Relaxed point defects in Te (P3121)

Each is one defect in a periodic cell, named by the atoms that it adds and removes. Nearby atoms may have rearranged, and its site needn't be the most stable one. Unless it was free, the lattice is the bulk crystal's, which may come from another functional.

One interstitial H atom (HTe54, charge +1), loosely relaxed in r2SCAN+rVV10:
55
Lattice="-13.3977 0 0 -6.6988 -11.6027 0 -6.6988 3.8676 11.8973" pbc="T T T"
Te -9.574 -8.778 0.002
Te -5.115 -8.806 0.011
Te -13.992 -8.741 0.009
Te -7.304 -4.972 0.002
Te -11.793 -4.923 0.008
Te -2.862 -4.939 0.002
Te -5.111 -1.045 0.001
H -10.686 -0.495 0.792
Te -16.705 -7.72 1.987
Te -12.229 -7.682 2
Te -7.788 -7.701 1.992
Te -10.007 -3.852 1.991
Te -5.51 -3.859 1.977
Te -14.483 -3.846 1.978
Te -3.349 0.031 1.988
Te -12.465 0.061 2.017
Te -7.611 0.104 2.092
Te -18.464 -6.667 3.934
Te -14.009 -6.655 3.939
Te -9.53 -6.65 3.94
Te -16.244 -2.815 3.935
Te -11.759 -2.833 3.948
Te -7.265 -2.818 3.936
Te -9.511 1.065 3.935
Te -14.16 1.128 4.043
Te -5.091 1.077 3.969
Te -18.497 -8.767 5.95
Te -7.299 -4.905 5.942
Te -14.066 -1.064 5.949
Te -9.524 -1.041 5.943
Te -14.036 -8.766 5.962
Te -9.54 -8.761 5.96
Te -16.266 -4.917 5.951
Te -11.807 -4.941 5.953
Te -5.1 -1.061 5.968
Te -21.103 -7.691 7.921
Te -16.708 -7.703 7.934
Te -12.28 -7.696 7.948
Te -9.983 -3.889 7.938
Te -18.909 -3.825 7.934
Te -14.477 -3.843 7.931
Te -16.694 0.022 7.94
Te -12.173 -0.043 7.858
Te -7.74 0.023 7.933
Te -22.876 -6.577 9.807
Te -13.907 0.922 9.832
Te -18.47 -6.66 9.882
Te -14.05 -6.653 9.888
Te -11.752 -2.859 9.904
Te -20.68 -2.789 9.882
Te -16.233 -2.806 9.89
Te -9.525 1.028 9.873
Te -18.436 1.056 9.907
Te -15.956 2.825 11.832
Te -7.44 2.818 11.885

One interstitial H atom (HTe54, charge -1), relaxed in r2SCAN+rVV10:
55
Lattice="-13.3977 0 0 -6.6988 -11.6027 0 -6.6988 3.8676 11.8973" pbc="T T T"
Te -13.955 -8.8 0.007
Te -9.488 -8.815 0.036
Te -16.21 -4.937 0.021
Te -7.271 -4.88 0.012
Te -13.995 -1.134 0.029
Te -9.516 -1.064 0.008
Te -5.037 -1.105 0.047
Te -7.677 -7.432 1.913
Te -12.234 0.079 1.947
Te -16.683 -7.697 1.972
Te -12.183 -7.691 1.979
Te -14.446 -3.866 2.013
Te -5.436 -3.756 1.986
Te -9.966 -3.733 1.982
Te -3.19 0.041 2.004
Te -7.721 0.06 1.973
Te -20.698 -10.195 3.72
Te -18.404 -6.618 3.924
Te -9.455 -6.5 3.875
Te -7.205 -2.713 3.915
Te -9.493 1.091 3.932
Te -4.966 1.087 3.93
Te -13.941 -6.693 3.951
Te -16.127 -2.871 4.024
Te -11.753 -2.754 3.968
H -14.027 -0.076 4.951
Te -18.604 -8.939 5.913
Te -22.842 -8.693 5.906
Te -20.63 -4.85 5.933
Te -9.502 -1.026 5.949
Te -13.957 -8.824 5.961
Te -16.318 -5.203 6.032
Te -11.692 -4.922 5.958
Te -18.392 -1.015 5.961
Te -14.074 -1.488 6.206
Te -16.748 -7.856 7.92
Te -21.091 -7.668 7.912
Te -12.177 -7.746 7.936
Te -18.864 -3.824 7.938
Te -9.93 -3.816 7.931
Te -16.594 0.03 7.938
Te -12.262 0.026 7.883
Te -7.713 0.042 7.942
Te -14.49 -4.202 8.035
Te -18.383 -6.703 9.918
Te -13.987 -6.725 9.88
Te -22.85 -6.65 9.868
Te -16.149 -2.891 9.914
Te -20.613 -2.761 9.883
Te -11.691 -2.779 9.863
Te -18.393 1.105 9.864
Te -13.947 1.115 9.864
Te -9.485 1.094 9.875
Te -25.154 -4.92 11.883
Te -18.403 -1.034 11.88

One interstitial Zn atom (Te54Zn, charge +2), relaxed in r2SCAN+rVV10:
55
Lattice="-13.3977 0 0 -6.6988 -11.6027 0 -6.6988 3.8676 11.8973" pbc="T T T"
Te -9.548 -8.815 0.036
Te -7.306 -4.994 0.04
Te -11.77 -4.899 0.017
Te -5.077 -1.094 0.04
Te -18.336 -8.768 0.132
Zn -15.79 -9.778 0.302
Te -7.998 -0.003 1.941
Te -7.787 -7.76 2.021
Te -5.507 -3.899 2.017
Te -14.457 -3.811 1.996
Te -9.984 -3.832 2.006
Te -12.292 -0.045 2.007
Te -3.271 -0.002 2.005
Te -12.082 -7.544 2.131
Te -16.649 -7.568 2.168
Te -5.041 1.038 3.941
Te -9.517 -6.732 4.002
Te -13.98 -6.56 3.979
Te -7.257 -2.906 3.984
Te -16.226 -2.798 3.954
Te -11.773 -2.794 3.956
Te -14.016 1.02 3.968
Te -9.668 1.012 4.008
Te -18.513 -6.655 4.062
Te -14.075 -8.767 5.903
Te -9.629 -1.114 5.939
Te -18.455 -1.046 5.949
Te -22.935 -8.899 5.971
Te -18.496 -8.835 6.003
Te -20.673 -4.941 6.015
Te -16.237 -4.913 5.99
Te -11.761 -4.933 5.98
Te -14.033 -1.105 5.977
Te -21.059 -7.839 7.906
Te -16.649 -7.769 7.947
Te -12.315 -7.758 7.884
Te -18.854 -3.774 7.937
Te -16.636 0.002 7.932
Te -7.801 0.059 7.891
Te -14.449 -3.857 7.965
Te -9.983 -3.871 7.955
Te -12.212 -0.053 7.967
Te -20.653 -2.52 9.741
Te -23.004 -6.97 9.762
Te -18.39 -6.77 9.9
Te -13.971 -6.688 9.908
Te -16.209 -2.825 9.911
Te -11.701 -2.811 9.892
Te -18.465 1.033 9.867
Te -13.968 0.961 9.929
Te -9.551 1.089 9.895
Te -20.307 -4.581 11.765
Te -16.477 2.515 11.837
Te -9.533 -1.008 11.89
Te -7.36 2.777 11.894

One interstitial Zn atom (Te54Zn), loosely relaxed in r2SCAN+rVV10:
55
Lattice="-13.3977 0 0 -6.6988 -11.6027 0 -6.6988 3.8676 11.8973" pbc="T T T"
Te -9.558 -8.815 0.006
Te -16.266 -5.011 0.038
Te -7.306 -4.994 0.01
Te -11.715 -4.932 0.02
Zn -16.134 -9.377 0.671
Te -12.367 -0.058 1.941
Te -8.057 0.133 1.937
Te -7.602 -7.759 2.031
Te -5.507 -3.87 1.986
Te -14.432 -3.782 1.972
Te -9.911 -3.808 1.996
Te -3.319 0.016 1.969
Te -11.853 -7.529 2.191
Te -16.342 -7.339 2.428
Te -16.22 -2.819 3.923
Te -11.709 -2.841 3.946
Te -14.064 1.009 3.929
Te -5.06 1.035 3.934
Te -18.557 -6.712 3.991
Te -9.373 -6.711 3.987
Te -13.646 -6.498 4.043
Te -7.252 -2.906 3.96
Te -9.717 1.03 4.051
Te -14.026 -8.745 5.923
Te -16.245 -4.936 5.921
Te -14.04 -1.07 5.941
Te -5.08 -1.062 5.921
Te -22.946 -8.862 5.99
Te -18.56 -8.811 5.987
Te -20.715 -5.01 5.951
Te -11.689 -4.999 5.962
Te -9.617 -1.117 5.955
Te -12.293 -7.745 7.938
Te -14.403 -3.876 7.943
Te -18.797 -3.794 7.917
Te -16.603 0.038 7.913
Te -7.781 0.063 7.899
Te -21.064 -7.746 7.958
Te -16.641 -7.732 7.95
Te -9.891 -3.896 8.012
Te -12.199 -0.009 7.962
Te -23.019 -6.791 9.824
Te -14.258 -6.816 9.822
Te -20.578 -2.676 9.788
Te -18.48 -6.698 9.864
Te -16.155 -2.855 9.892
Te -18.434 1.014 9.861
Te -13.977 0.995 9.892
Te -9.605 0.953 9.887
Te -11.709 -3.024 9.953
Te -11.945 -5.276 11.806
Te -20.433 -4.668 11.81
Te -16.461 2.662 11.809
Te -7.518 2.672 11.818
Te -11.857 2.825 11.887

One interstitial Zn atom (Te54Zn, charge +1, atomic moments summing to 0.6 μB), relaxed in r2SCAN+rVV10:
55
Lattice="-13.3977 0 0 -6.6988 -11.6027 0 -6.6988 3.8676 11.8973" pbc="T T T"
Te -9.548 -8.799 0.026
Te -16.245 -4.955 0.015
Te -7.308 -4.977 0.015
Te -11.729 -4.915 0.012
Te -5.116 -1.06 0.016
Zn -16.032 -9.517 0.634
Te -8.034 0.068 1.947
Te -7.695 -7.741 2.023
Te -5.51 -3.88 1.994
Te -14.428 -3.799 1.986
Te -9.933 -3.819 1.99
Te -12.331 -0.044 1.962
Te -3.287 0.008 1.983
Te -11.97 -7.544 2.143
Te -16.444 -7.413 2.332
Te -16.215 -2.805 3.934
Te -11.733 -2.836 3.945
Te -14.032 1.022 3.941
Te -5.044 1.031 3.932
Te -18.521 -6.688 4.046
Te -9.455 -6.717 3.978
Te -13.81 -6.54 4.015
Te -7.252 -2.9 3.965
Te -9.698 1.001 4.049
Te -14.042 -8.784 5.921
Te -18.458 -1.06 5.932
Te -22.95 -8.874 5.972
Te -18.516 -8.814 6
Te -20.705 -4.981 5.97
Te -11.749 -4.986 5.951
Te -16.233 -4.913 5.961
Te -14.027 -1.076 5.952
Te -9.625 -1.138 5.956
Te -21.094 -7.78 7.929
Te -12.288 -7.754 7.918
Te -18.835 -3.797 7.921
Te -16.612 0.017 7.917
Te -7.783 0.049 7.901
Te -16.628 -7.736 7.955
Te -14.419 -3.861 7.952
Te -9.937 -3.904 7.972
Te -12.21 -0.02 7.961
Te -22.997 -6.816 9.809
Te -14.136 -6.788 9.848
Te -20.621 -2.628 9.773
Te -18.425 -6.731 9.882
Te -11.697 -2.955 9.932
Te -16.187 -2.833 9.893
Te -18.438 1.023 9.858
Te -13.973 0.998 9.902
Te -9.569 1.009 9.896
Te -11.861 -5.132 11.839
Te -20.395 -4.648 11.802
Te -16.466 2.635 11.804
Te -7.434 2.7 11.854

One interstitial Na atom (NaTe54, charge +1), relaxed in r2SCAN+rVV10:
55
Lattice="-13.3977 0 0 -6.6988 -11.6027 0 -6.6988 3.8676 11.8973" pbc="T T T"
Te -9.538 -8.778 0.017
Te -11.768 -4.953 0.029
Na -16.408 -10.088 0.919
Te -12.135 -7.659 2.045
Te -7.784 -7.687 2.022
Te -16.856 -7.392 2.003
Te -9.979 -3.906 2.042
Te -14.458 -3.816 1.974
Te -5.519 -3.84 1.996
Te -7.545 -0.217 2.039
Te -12.324 -0.043 1.977
Te -3.261 0.015 1.974
Te -13.972 -6.661 3.947
Te -16.221 -2.788 3.927
Te -5.018 1.034 3.947
Te -14.017 1.068 3.927
Te -9.53 -6.712 4.011
Te -18.575 -6.541 4.019
Te -11.763 -2.857 3.979
Te -7.277 -2.888 4.004
Te -9.334 0.838 3.996
Te -18.448 -8.763 5.907
Te -13.983 -8.792 5.946
Te -14.039 -1.062 5.929
Te -22.912 -8.869 5.965
Te -20.718 -4.955 6.038
Te -11.813 -4.954 5.99
Te -16.256 -4.899 5.953
Te -9.512 -1.202 5.995
Te -18.459 -1.082 5.963
Te -21.038 -7.816 7.899
Te -16.67 -7.696 7.889
Te -12.233 -7.721 7.94
Te -14.463 -3.831 7.929
Te -12.203 0.031 7.867
Te -7.69 -0.001 7.938
Te -10.033 -3.869 7.982
Te -18.87 -3.828 7.96
Te -16.661 -0.011 7.95
Te -22.848 -6.933 9.842
Te -11.814 -2.622 9.803
Te -9.487 1.104 9.831
Te -18.411 -6.67 9.856
Te -13.999 -6.651 9.873
Te -20.638 -2.76 9.892
Te -16.216 -2.801 9.899
Te -18.432 1.014 9.902
Te -13.946 1.039 9.855
Te -11.977 -4.622 11.837
Te -20.506 -4.842 11.893
Te -14.006 -1.04 11.896
Te -9.564 -0.952 11.862
Te -16.165 2.517 11.886
Te -11.729 2.808 11.878
Te -7.364 2.809 11.866

One interstitial Na atom (NaTe54, charge -1), relaxed in r2SCAN+rVV10:
55
Lattice="-13.3977 0 0 -6.6988 -11.6027 0 -6.6988 3.8676 11.8973" pbc="T T T"
Te -11.789 -4.938 0.017
Te -7.324 -4.898 -0.001
Na -16.472 -10.054 0.954
Te -7.69 -7.667 2.031
Te -9.925 -3.862 2.047
Te -14.377 -3.773 2.01
Te -5.47 -3.806 2.018
Te -12.316 -0.019 2.002
Te -3.235 0.033 1.995
Te -12.066 -7.652 2.064
Te -16.664 -7.329 2.105
Te -7.521 -0.138 2.071
Te -16.234 -2.8 3.929
Te -9.535 -6.768 3.995
Te -13.95 -6.683 3.958
Te -18.554 -6.565 3.994
Te -11.795 -2.89 3.972
Te -7.325 -2.902 3.99
Te -9.352 0.847 4.027
Te -14.017 1.049 3.956
Te -5.015 0.992 3.973
Te -18.485 -8.752 5.919
Te -11.887 -5.018 5.938
Te -16.301 -4.916 5.915
Te -14.069 -1.063 5.935
Te -5.124 -1.139 5.938
Te -22.958 -8.916 5.969
Te -14.021 -8.856 5.961
Te -7.401 -5.004 5.969
Te -9.591 -1.256 5.966
Te -20.981 -7.769 7.918
Te -16.624 -7.651 7.928
Te -12.202 -7.713 7.95
Te -18.866 -3.799 7.946
Te -14.433 -3.804 7.938
Te -12.095 0.074 7.921
Te -10.001 -3.839 7.967
Te -16.547 0.031 7.983
Te -7.601 0.03 7.961
Te -22.875 -6.898 9.819
Te -11.801 -2.67 9.822
Te -9.482 1.062 9.827
Te -14.064 -6.696 9.85
Te -18.432 -6.644 9.854
Te -20.66 -2.761 9.87
Te -16.213 -2.796 9.894
Te -18.421 1.003 9.873
Te -13.911 1.058 9.854
Te -12.067 -4.678 11.775
Te -16.218 2.56 11.822
Te -7.415 2.77 11.833
Te -16.285 -4.914 11.887
Te -20.57 -4.819 11.868
Te -9.582 -0.999 11.875
Te -11.781 2.812 11.856

One interstitial F atom (FTe54, charge -1), relaxed in r2SCAN+rVV10:
55
Lattice="-13.3977 0 0 -6.6988 -11.6027 0 -6.6988 3.8676 11.8973" pbc="T T T"
Te -9.524 -8.762 0.009
Te -16.275 -4.969 0.021
Te -11.733 -4.937 0.032
Te -7.321 -4.875 0.008
Te -13.796 -8.772 0.062
Te -9.387 -1.262 0.072
F -16.459 -10.051 0.549
Te -16.868 -7.829 1.92
Te -12.26 0.055 1.932
Te -12.043 -7.678 2.04
Te -7.707 -7.673 1.989
Te -14.475 -3.884 1.974
Te -9.935 -3.895 2.046
Te -5.513 -3.839 1.986
Te -7.632 -0.094 2.036
Te -3.269 0.009 1.976
Te -18.427 -6.652 3.909
Te -13.936 -6.717 3.916
Te -16.214 -2.848 3.939
Te -9.454 1.013 3.91
Te -5.01 1.039 3.946
Te -13.987 1.065 3.907
Te -9.46 -6.655 4.014
Te -11.748 -2.817 3.956
Te -7.264 -2.816 3.971
Te -18.469 -8.793 5.902
Te -16.258 -4.965 5.931
Te -9.516 -1.06 5.948
Te -14.007 -1.034 5.939
Te -22.934 -8.784 5.992
Te -13.949 -8.787 5.952
Te -20.717 -4.938 6
Te -11.794 -4.889 5.991
Te -18.458 -1.072 5.959
Te -16.697 -7.751 7.894
Te -18.879 -3.861 7.934
Te -14.465 -3.855 7.918
Te -16.667 0 7.948
Te -7.75 0.001 7.941
Te -12.233 0.062 7.898
Te -21.218 -7.706 7.998
Te -12.215 -7.701 7.963
Te -10.054 -3.829 8.007
Te -18.405 -6.651 9.876
Te -14.062 -6.703 9.851
Te -20.588 -2.856 9.935
Te -16.203 -2.806 9.892
Te -11.866 -2.689 9.874
Te -18.408 1.022 9.912
Te -9.53 1.007 9.886
Te -14.007 1.109 9.882
Te -22.752 -6.746 10.151
Te -12.1 -4.78 11.848
Te -11.748 2.828 11.884
Te -7.334 2.802 11.894

One interstitial F atom (FTe54, charge +1), loosely relaxed in r2SCAN+rVV10:
55
Lattice="-13.3977 0 0 -6.6988 -11.6027 0 -6.6988 3.8676 11.8973" pbc="T T T"
Te -13.975 -8.767 0.007
Te -9.55 -8.798 0.002
Te -7.272 -5.007 0.004
Te -16.189 -4.927 0.019
Te -5.082 -1.051 0.03
Te -11.674 -0.301 1.516
Te -7.775 -7.755 1.998
Te -16.621 -7.707 1.994
Te -12.209 -7.708 1.99
Te -9.896 -3.962 1.964
Te -14.415 -3.854 1.997
Te -5.477 -3.882 1.972
Te -7.627 0.033 2.041
Te -3.359 0.046 2.018
F -13.593 0.129 2.724
Te -18.414 -6.662 3.918
Te -13.978 -6.666 3.937
Te -9.514 -6.615 3.914
Te -7.24 -2.851 3.934
Te -16.213 -2.808 3.928
Te -11.641 -2.807 3.872
Te -9.461 1.021 3.944
Te -5.152 1.047 3.965
Te -14.45 1.316 4.316
Te -14.033 -8.8 5.949
Te -20.657 -4.929 5.946
Te -16.224 -4.905 5.942
Te -11.738 -4.878 5.916
Te -22.944 -8.738 6.037
Te -18.44 -8.742 5.957
Te -18.489 -1.098 5.963
Te -9.485 -1.067 5.957
Te -14.055 -0.955 5.973
Te -12.221 -7.756 7.912
Te -16.671 -7.717 7.924
Te -18.871 -3.851 7.936
Te -14.435 -3.863 7.92
Te -9.926 -3.873 7.93
Te -16.649 -0.048 7.918
Te -12.179 0 7.889
Te -21.054 -7.706 7.98
Te -7.703 0.018 7.953
Te -22.886 -6.598 9.833
Te -13.924 -6.751 9.904
Te -18.46 -6.672 9.881
Te -20.65 -2.805 9.881
Te -16.195 -2.826 9.874
Te -11.703 -2.836 9.907
Te -18.427 1.029 9.866
Te -13.945 0.954 9.879
Te -9.492 1.032 9.892
Te -20.514 2.713 11.789
Te -16.124 2.807 11.849
Te -25.096 -4.916 11.891
Te -18.458 -1.086 11.896

One interstitial C atom (CTe54, charge +2), loosely relaxed in r2SCAN+rVV10:
55
Lattice="-13.3977 0 0 -6.6988 -11.6027 0 -6.6988 3.8676 11.8973" pbc="T T T"
Te -9.516 -8.801 0.01
Te -7.326 -5.002 0.006
Te -5.094 -1.181 0.045
C -15.093 -9.246 1.282
Te -16.644 -7.987 1.868
Te -12.317 -0.017 1.936
Te -8.082 0.423 1.939
Te -7.711 -7.742 2.023
Te -5.491 -3.974 2.003
Te -14.417 -3.852 1.97
Te -9.958 -3.751 1.977
Te -3.247 -0.04 1.984
Te -11.915 -7.493 2.094
Te -13.924 -6.661 3.855
Te -16.22 -2.863 3.924
Te -7.194 -2.925 3.945
Te -11.796 -2.77 3.899
Te -14.063 1.006 3.934
Te -4.999 1.024 3.92
Te -9.45 -6.708 4.001
Te -9.852 1.13 4.134
Te -18.673 -6.667 4.273
Te -13.97 -8.763 5.901
Te -11.834 -4.926 5.896
Te -18.436 -1.059 5.939
Te -14.069 -1.113 5.937
Te -9.649 -1.122 5.907
Te -22.958 -8.864 5.978
Te -18.622 -8.88 6.038
Te -20.683 -5.067 5.993
Te -16.267 -4.963 5.952
Te -16.616 -7.84 7.948
Te -12.22 -7.721 7.891
Te -14.452 -3.874 7.914
Te -10.03 -3.864 7.857
Te -16.645 0.025 7.927
Te -12.258 -0.043 7.941
Te -7.762 -0.03 7.937
Te -21.133 -7.748 7.971
Te -18.85 -3.807 7.977
Te -20.737 -2.559 9.72
Te -14.075 -6.749 9.821
Te -18.51 1.079 9.83
Te -18.378 -6.896 9.905
Te -22.969 -6.664 9.948
Te -11.778 -2.885 9.894
Te -16.216 -2.84 9.872
Te -14.001 0.999 9.909
Te -9.596 0.98 9.929
Te -11.905 -5.04 11.777
Te -7.374 2.73 11.843
Te -16.46 2.788 11.782
Te -20.294 -4.757 11.891
Te -22.918 -1.129 11.875
Te -18.436 -0.964 11.892

One interstitial C atom (CTe54, charge +4), loosely relaxed in r2SCAN+rVV10:
55
Lattice="-13.3977 0 0 -6.6988 -11.6027 0 -6.6988 3.8676 11.8973" pbc="T T T"
Te -9.509 -8.824 0.029
Te -11.727 -4.884 0.05
Te -5.043 -1.175 0.06
C -15.145 -9.257 1.21
Te -16.673 -7.981 1.866
Te -12.316 -0.022 1.948
Te -8.093 0.442 1.942
Te -7.764 -7.737 2.018
Te -5.48 -3.975 2.005
Te -14.455 -3.848 1.964
Te -9.932 -3.782 1.986
Te -3.206 -0.048 2.004
Te -11.964 -7.542 2.164
Te -13.961 -6.625 3.911
Te -7.206 -2.916 3.925
Te -11.774 -2.77 3.921
Te -14.046 1.021 3.936
Te -4.988 0.991 3.939
Te -9.529 -6.705 3.981
Te -16.227 -2.834 3.954
Te -9.847 1.14 4.13
Te -18.674 -6.597 4.345
Te -9.672 -1.152 5.85
Te -13.98 -8.749 5.91
Te -11.847 -4.946 5.918
Te -18.423 -1.079 5.948
Te -14.051 -1.106 5.939
Te -22.986 -8.917 5.964
Te -20.692 -5.037 5.996
Te -16.256 -4.957 5.979
Te -18.592 -8.841 6.051
Te -10.014 -3.877 7.846
Te -21.166 -7.775 7.918
Te -12.2 -7.715 7.888
Te -14.439 -3.851 7.913
Te -16.584 -0.004 7.919
Te -12.215 -0.043 7.934
Te -7.809 -0.025 7.923
Te -16.581 -7.827 7.962
Te -18.841 -3.787 8.009
Te -20.75 -2.487 9.69
Te -14.045 -6.712 9.837
Te -18.321 -6.872 9.94
Te -22.981 -6.686 9.854
Te -11.772 -2.904 9.902
Te -16.224 -2.825 9.879
Te -13.974 0.987 9.88
Te -9.61 1.018 9.946
Te -18.399 1.089 9.9
Te -16.512 2.72 11.645
Te -11.921 -5.105 11.7
Te -20.335 -4.745 11.829
Te -22.934 -1.118 11.877
Te -14.015 -1.136 11.889
Te -7.38 2.73 11.886

One interstitial C atom (CTe54), loosely relaxed in r2SCAN+rVV10:
55
Lattice="-13.3977 0 0 -6.6988 -11.6027 0 -6.6988 3.8676 11.8973" pbc="T T T"
Te -11.812 -5.054 0.013
Te -2.872 -4.837 0.01
Te -14.476 -8.872 0.172
C -16.425 -8.687 1.014
Te -7.738 -7.773 1.942
Te -3.296 -0.01 1.936
Te -9.975 -3.93 1.982
Te -5.549 -3.85 1.956
Te -14.416 -3.736 1.967
Te -7.759 -0.207 1.956
Te -12.218 -0.113 1.963
Te -12.146 -7.706 2.184
Te -16.368 -7.016 2.274
Te -9.503 0.957 3.825
Te -9.466 -6.728 3.917
Te -16.209 -2.766 3.917
Te -7.318 -2.85 3.907
Te -13.956 0.991 3.91
Te -5.058 0.96 3.918
Te -18.623 -6.591 3.976
Te -11.714 -2.905 3.953
Te -13.65 -6.633 4.183
Te -22.968 -8.926 5.934
Te -18.42 -8.731 5.919
Te -7.354 -5.042 5.902
Te -16.276 -4.868 5.948
Te -18.492 -1.159 5.939
Te -13.982 -1.066 5.94
Te -9.544 -1.08 5.909
Te -13.98 -8.834 6.036
Te -11.65 -5.011 6.012
Te -21.139 -7.841 7.859
Te -16.706 -7.6 7.891
Te -14.433 -3.839 7.923
Te -16.679 -0.033 7.909
Te -12.141 0.019 7.907
Te -7.728 0.009 7.908
Te -12.168 -7.753 8.034
Te -18.975 -3.86 7.982
Te -9.854 -3.837 7.997
Te -22.959 -6.837 9.827
Te -13.946 1.01 9.83
Te -9.528 1.089 9.789
Te -18.526 -6.662 9.868
Te -14.036 -6.685 9.888
Te -11.671 -2.95 9.936
Te -20.725 -2.805 9.906
Te -16.195 -2.827 9.873
Te -18.459 0.941 9.885
Te -11.773 2.77 11.839
Te -24.881 -5.196 11.873
Te -16.275 -4.957 11.875
Te -14.009 -1.104 11.862
Te -16.286 2.596 11.884
Te -7.38 2.766 11.851

One interstitial C atom (CTe54, charge -2), loosely relaxed in r2SCAN+rVV10:
55
Lattice="-13.3977 0 0 -6.6988 -11.6027 0 -6.6988 3.8676 11.8973" pbc="T T T"
Te -9.53 -8.733 0.035
Te -13.98 -8.73 0.063
Te -11.766 -4.949 0.058
Te -18.803 -9.134 0.604
Te -12.168 -0.751 1.679
Te -7.753 -7.414 2.009
Te -14.589 -3.999 1.962
Te -5.528 -3.806 1.962
Te -7.552 0.067 1.99
Te -3.181 0.08 2.047
C -19.42 -10.438 2.122
Te -12.165 -7.651 2.066
Te -16.678 -7.62 2.084
Te -10.035 -3.864 2.085
Te -20.72 -10.02 3.705
Te -16.241 -2.836 3.946
Te -7.265 -2.756 3.947
Te -9.425 0.999 3.88
Te -13.93 -6.62 4.003
Te -18.466 -6.547 3.977
Te -9.613 -6.494 4.021
Te -11.903 -2.836 4.031
Te -4.962 1.074 3.996
Te -13.975 -0.718 5.717
Te -18.503 -8.724 5.936
Te -9.528 -1.158 5.935
Te -13.995 -8.861 6.001
Te -9.561 -8.677 5.992
Te -16.202 -4.867 6.008
Te -7.332 -4.855 5.966
Te -18.406 -1.059 6.005
Te -11.861 -4.99 6.054
Te -12.225 0.066 7.785
Te -21.096 -7.573 7.902
Te -7.811 -0.053 7.924
Te -12.231 -7.825 8.002
Te -16.651 -7.694 7.951
Te -18.862 -3.791 7.971
Te -14.339 -3.789 7.98
Te -10.048 -3.822 8.031
Te -16.531 0.039 7.952
Te -9.732 0.878 9.82
Te -13.943 1.191 9.79
Te -22.846 -6.582 9.896
Te -18.378 -6.647 9.92
Te -20.664 -2.78 9.92
Te -16.178 -2.803 9.897
Te -18.379 0.987 9.893
Te -14.011 -6.948 10.003
Te -11.865 -2.9 9.997
Te -9.797 -1.318 11.825
Te -7.575 2.366 11.781
Te -15.85 2.841 11.777
Te -14.053 -0.98 11.871
Te -11.717 2.811 11.895

One interstitial C atom (CTe54, charge -1, atomic moments summing to 0.6 μB), relaxed in r2SCAN+rVV10:
55
Lattice="-13.3977 0 0 -6.6988 -11.6027 0 -6.6988 3.8676 11.8973" pbc="T T T"
Te -9.535 -8.703 0.027
Te -11.76 -4.948 0.048
Te -5.026 -1.006 0.022
Te -13.983 -8.74 0.05
Te -18.773 -9.129 0.558
Te -12.202 -0.802 1.632
Te -12.214 -7.663 2.046
Te -7.794 -7.429 2.002
Te -14.614 -4.018 1.954
Te -5.522 -3.803 1.973
Te -7.56 0.079 2.011
Te -3.236 0.072 2.016
C -19.39 -10.473 2.114
Te -16.755 -7.683 2.109
Te -10.027 -3.884 2.072
Te -20.622 -10.011 3.741
Te -16.229 -2.844 3.946
Te -9.454 0.978 3.903
Te -14.014 -6.651 3.974
Te -18.468 -6.535 4.021
Te -9.618 -6.502 4.021
Te -11.889 -2.876 4.021
Te -7.249 -2.746 3.954
Te -4.966 1.111 3.985
Te -13.948 -0.733 5.718
Te -9.525 -1.169 5.937
Te -14.021 -8.865 5.99
Te -18.471 -8.707 5.98
Te -9.542 -8.677 5.993
Te -16.188 -4.872 6.02
Te -7.31 -4.847 5.987
Te -18.401 -1.033 5.999
Te -11.838 -4.989 6.061
Te -12.218 0.071 7.789
Te -21.1 -7.576 7.918
Te -7.799 -0.061 7.917
Te -16.561 0.038 7.944
Te -12.249 -7.822 7.987
Te -16.64 -7.672 7.973
Te -18.857 -3.791 7.966
Te -14.34 -3.777 7.973
Te -10.038 -3.84 8.031
Te -9.697 0.856 9.819
Te -13.901 1.207 9.811
Te -22.849 -6.585 9.908
Te -18.385 -6.596 9.914
Te -20.665 -2.783 9.914
Te -16.171 -2.771 9.886
Te -18.362 1.003 9.902
Te -14.023 -6.925 9.979
Te -11.838 -2.901 9.988
Te -7.647 2.384 11.737
Te -9.788 -1.343 11.835
Te -15.824 2.849 11.809
Te -14.023 -0.952 11.884

One interstitial C atom (CTe54, charge +1, atomic moments summing to 0.6 μB), loosely relaxed in r2SCAN+rVV10:
55
Lattice="-13.3977 0 0 -6.6988 -11.6027 0 -6.6988 3.8676 11.8973" pbc="T T T"
Te -9.478 -8.776 0.035
Te -7.35 -4.993 0.038
Te -5.073 -1.169 0.041
C -15.016 -9.305 1.222
Te -16.553 -8.038 1.867
Te -8.05 0.368 1.913
Te -5.529 -3.959 2.044
Te -14.447 -3.872 1.977
Te -9.965 -3.754 1.99
Te -12.309 -0.024 1.952
Te -3.234 -0.034 1.988
Te -7.631 -7.717 2.056
Te -11.882 -7.511 2.088
Te -13.904 -6.674 3.85
Te -16.242 -2.88 3.936
Te -11.805 -2.785 3.921
Te -14.052 1.008 3.941
Te -5.003 1.018 3.917
Te -9.426 -6.69 4.009
Te -7.262 -2.895 3.984
Te -18.543 -6.66 4.073
Te -9.846 1.143 4.096
Te -13.974 -8.77 5.895
Te -16.318 -5.002 5.917
Te -11.824 -4.929 5.925
Te -18.451 -1.054 5.939
Te -9.673 -1.107 5.917
Te -22.947 -8.84 5.985
Te -18.571 -8.817 5.957
Te -20.775 -4.982 6.028
Te -14.071 -1.107 5.963
Te -16.619 -7.84 7.912
Te -12.234 -7.725 7.904
Te -14.482 -3.892 7.916
Te -10.042 -3.853 7.909
Te -16.653 0.022 7.928
Te -12.262 -0.043 7.949
Te -7.791 -0.033 7.941
Te -21.144 -7.733 7.97
Te -18.934 -3.799 7.953
Te -20.764 -2.55 9.743
Te -14.076 -6.742 9.837
Te -18.525 1.061 9.832
Te -18.365 -6.895 9.888
Te -22.969 -6.692 9.934
Te -11.814 -2.877 9.899
Te -16.208 -2.848 9.882
Te -14.009 0.985 9.921
Te -9.616 0.989 9.937
Te -11.886 -5.02 11.83
Te -20.224 -4.787 11.844
Te -16.462 2.763 11.774
Te -22.972 -1.119 11.895
Te -18.446 -0.975 11.896
Te -7.379 2.747 11.853
